Relaxed structures: Hf5Ru6Sn

The amount of Sc in Hf5Ru6Sn was varied, by putting it in place of one Hf atom (site 2 of 3) in cells of 48, 24 and 12 atoms. In each cell the atoms and the lattice relaxed.

Hf5Ru6Sn (Immm), relaxed in PBEsol (our DFT code):
{"group": "Immm", "cell": {"a": 4.528, "b": 6.411, "c": 13.603}, "sites": [["Hf", "2a", 0, 0, 0], ["Hf", "4i", 0, 0, 0.3371], ["Hf", "4j", 0, 0.5, 0.332], ["Ru", "4h", 0, 0.2553, 0.5], ["Ru", "8l", 0, 0.2475, 0.1681], ["Sn", "2d", 0, 0.5, 0]]}

Hf5Ru6Sn (Immm), relaxed in OFR2 (VASP):
{"group": "Immm", "cell": {"a": 4.528, "b": 6.413, "c": 13.603}, "sites": [["Hf", "2a", 0, 0, 0], ["Hf", "4i", 0, 0, 0.3371], ["Hf", "4j", 0, 0.5, 0.3319], ["Ru", "4h", 0, 0.2557, 0.5], ["Ru", "8l", 0, 0.2474, 0.1682], ["Sn", "2d", 0, 0.5, 0]]}

Hf5Ru6Sn (Immm), relaxed in HSE06 (our DFT code):
{"group": "Immm", "cell": {"a": 4.549, "b": 6.446, "c": 13.677}, "sites": [["Hf", "2a", 0, 0, 0], ["Hf", "4i", 0, 0, 0.337], ["Hf", "4j", 0, 0.5, 0.332], ["Ru", "4h", 0, 0.2552, 0.5], ["Ru", "8l", 0, 0.2478, 0.1681], ["Sn", "2d", 0, 0.5, 0]]}

Sc substituting for Hf (site 2 of 3) in Hf5Ru6Sn (Immm), 5% Sc, relaxed in r2SCAN (our DFT code):
{"group": "Fmm2", "cell": {"a": 9.107, "b": 12.899, "c": 27.35}, "sites": [["Hf", "4a", 0, 0, 0.0812], ["Hf", "4a", 0, 0, 0.2504], ["Hf", "4a", 0, 0, 0.4187], ["Hf", "4a", 0, 0, 0.5812], ["Hf", "4a", 0, 0, 0.7502], ["Hf", "8b", 0.25, 0.25, 0.1686], ["Hf", "8b", 0.25, 0.25, 0.3315], ["Hf", "8b", 0.25, 0.25, 0.4998], ["Hf", "8c", 0, 0.2488, 0.9159], ["Hf", "8c", 0, 0.2499, 0.0838], ["Hf", "8d", 0.2483, 0, 0.8347], ["Hf", "8d", 0.25, 0, 0.166], ["Ru", "8c", 0, 0.1235, 0.334], ["Ru", "8c", 0, 0.1238, 0.6659], ["Ru", "8c", 0, 0.1238, 0.1659], ["Ru", "8c", 0, 0.1247, 0.8335], ["Ru", "8c", 0, 0.1276, 0.5002], ["Ru", "8c", 0, 0.1287, 0.0006], ["Ru", "16e", 0.2482, 0.1269, 0.4159], ["Ru", "16e", 0.2498, 0.1261, 0.5842], ["Ru", "16e", 0.2498, 0.122, 0.2499], ["Sc", "4a", 0, 0, 0.9191], ["Sn", "8c", 0, 0.25, 0.25], ["Sn", "8d", 0.2486, 0, 0.9994]]}

Sc substituting for Hf (site 2 of 3) in Hf5Ru6Sn (Immm), 5% Sc, relaxed in PBEsol (our DFT code):
{"group": "Fmm2", "cell": {"a": 9.051, "b": 12.819, "c": 27.186}, "sites": [["Hf", "4a", 0, 0, 0.0812], ["Hf", "4a", 0, 0, 0.2504], ["Hf", "4a", 0, 0, 0.4187], ["Hf", "4a", 0, 0, 0.5812], ["Hf", "4a", 0, 0, 0.7502], ["Hf", "8b", 0.25, 0.25, 0.1686], ["Hf", "8b", 0.25, 0.25, 0.3315], ["Hf", "8b", 0.25, 0.25, 0.4998], ["Hf", "8c", 0, 0.2488, 0.9158], ["Hf", "8c", 0, 0.2499, 0.0838], ["Hf", "8d", 0.2483, 0, 0.8347], ["Hf", "8d", 0.25, 0, 0.166], ["Ru", "8c", 0, 0.1235, 0.334], ["Ru", "8c", 0, 0.1237, 0.1659], ["Ru", "8c", 0, 0.1237, 0.6659], ["Ru", "8c", 0, 0.1246, 0.8336], ["Ru", "8c", 0, 0.1276, 0.5002], ["Ru", "8c", 0, 0.1286, 0.0005], ["Ru", "16e", 0.2483, 0.1268, 0.4159], ["Ru", "16e", 0.2498, 0.1262, 0.5842], ["Ru", "16e", 0.2498, 0.1221, 0.2499], ["Sc", "4a", 0, 0, 0.9191], ["Sn", "8c", 0, 0.25, 0.25], ["Sn", "8d", 0.2486, 0, 0.9994]]}

Sc substituting for Hf (site 2 of 3) in Hf5Ru6Sn (Immm), 10% Sc, relaxed in r2SCAN (our DFT code):
24
Lattice="4.5493 6.448 0 4.5467 -6.4462 0 -2.2746 -3.224 -6.8323" pbc="T T T"
Ru -0.002 -4.787 -6.818
Ru 4.549 -4.8 -6.829
Ru 4.549 -1.659 -6.818
Ru -0.002 -1.646 -6.829
Hf 2.275 3.224 -6.829
Hf 0 0 -4.612
Hf 4.548 0.001 -4.61
Ru 2.275 -4.832 -4.549
Hf 0.015 -3.225 -4.525
Hf 4.532 -3.221 -4.525
Ru 2.272 -1.614 -4.549
Ru 6.823 -1.628 -4.536
Ru 2.273 1.63 -4.536
Ru 4.563 -4.858 -2.297
Ru -0.017 -1.588 -2.297
Ru 4.564 -1.587 -2.298
Hf 2.272 -0.014 -2.3
Hf 6.824 0.016 -2.3
Ru 4.532 1.589 -2.298
Sc 2.273 -3.223 -2.211
Hf 2.275 3.224 -2.223
Sn 4.535 -3.223 -0.014
Hf 4.548 0.001 -0.002
Sn 4.561 3.225 -0.014

Sc substituting for Hf (site 2 of 3) in Hf5Ru6Sn (Immm), 10% Sc, relaxed in PBEsol (our DFT code):
24
Lattice="4.5223 6.4096 0 4.5197 -6.4079 0 -2.2611 -3.2048 -6.7908" pbc="T T T"
Ru -0.002 -4.758 -6.778
Ru 4.522 -4.771 -6.788
Ru -0.002 -1.637 -6.788
Ru 4.522 -1.65 -6.778
Hf 2.261 3.205 -6.787
Hf 0 0 -4.585
Hf 4.521 0.001 -4.583
Ru 2.261 -4.802 -4.519
Hf 0.015 -3.206 -4.496
Hf 4.505 -3.202 -4.496
Ru 2.258 -1.606 -4.519
Ru 6.783 -1.619 -4.507
Ru 2.259 1.621 -4.507
Ru 4.535 -4.829 -2.285
Ru -0.015 -1.578 -2.285
Ru 4.536 -1.577 -2.286
Hf 2.259 -0.015 -2.286
Hf 6.783 0.017 -2.286
Ru 4.506 1.579 -2.286
Sc 2.26 -3.204 -2.197
Hf 2.261 3.205 -2.209
Sn 4.507 -3.204 -0.014
Hf 4.521 0.001 -0.002
Sn 4.535 3.205 -0.014

Sc substituting for Hf (site 2 of 3) in Hf5Ru6Sn (Immm), 20% Sc, relaxed in r2SCAN (our DFT code):
12
Lattice="-4.5436 0 0 0 6.4445 0 2.2718 -3.2222 -6.8143" pbc="T T T"
Hf 2.272 -3.222 -6.814
Ru 0 -1.657 -6.798
Ru 0 1.657 -6.798
Hf 0 0 -4.605
Ru -2.272 -1.616 -4.538
Ru -2.272 1.616 -4.538
Hf 0 3.222 -4.502
Hf -2.272 0 -2.296
Ru 0 1.58 -2.29
Ru 0 4.865 -2.29
Sc -2.272 3.222 -2.203
Sn 0 3.222 -0.027

Sc substituting for Hf (site 2 of 3) in Hf5Ru6Sn (Immm), 20% Sc, relaxed in PBEsol (our DFT code):
12
Lattice="-4.5155 0 0 0 6.4054 0 2.2577 -3.2027 -6.7725" pbc="T T T"
Hf 2.258 -3.203 -6.771
Ru 0 -1.647 -6.758
Ru 0 1.647 -6.758
Hf 0 0 -4.577
Ru -2.258 -1.607 -4.508
Ru -2.258 1.607 -4.508
Hf 0 3.203 -4.473
Hf -2.258 0 -2.282
Ru 0 1.571 -2.278
Ru 0 4.834 -2.278
Sc -2.258 3.203 -2.189
Sn 0 3.203 -0.028

Sc substituting for Hf (site 2 of 3) in Hf5Ru6Sn (Immm), 20% Sc, relaxed in OFR2 (VASP):
12
Lattice="-4.5179 0 0 0 6.4105 0 2.259 -3.2053 -6.7758" pbc="T T T"
Ru 0 -1.652 -6.757
Ru 0 1.652 -6.757
Hf -2.259 3.205 -6.774
Hf 0 0 -4.579
Ru -2.259 -1.608 -4.512
Ru -2.259 1.608 -4.512
Hf 0 3.205 -4.476
Hf -2.259 0 -2.284
Ru 0 1.567 -2.279
Ru 0 4.843 -2.279
Sc -2.259 3.205 -2.191
Sn 0 3.205 -0.028

Sc substituting for Hf (site 2 of 3) in Hf5Ru6Sn (Immm), 20% Sc, relaxed in HSE06 (our DFT code):
12
Lattice="-4.5386 0 0 0 6.4331 0 2.2693 -3.2165 -6.8028" pbc="T T T"
Ru 0 -1.652 -6.787
Ru 0 1.652 -6.787
Hf -2.269 3.217 -6.801
Hf 0 0 -4.599
Ru -2.269 -1.611 -4.532
Ru -2.269 1.611 -4.532
Hf 0 3.217 -4.492
Hf -2.269 0 -2.292
Ru 0 1.578 -2.283
Ru 0 4.855 -2.283
Sc -2.269 3.217 -2.201
Sn 0 3.217 -0.03
